Relaxed crystal structures

Zn4SeS3 (Pmm2), relaxed in r2SCAN+rVV10:
{"group": "Pmm2", "cell": {"a": 3.844, "b": 7.69, "c": 5.432}, "sites": [["Zn", "1a", 0, 0, 0], ["Zn", "1b", 0, 0.5, 0.9751], ["Zn", "2h", 0.5, 0.2411, 0.5008], ["S", "1c", 0.5, 0, 0.2438], ["S", "2g", 0, 0.2446, 0.7444], ["Se", "1d", 0.5, 0.5, 0.245]]}
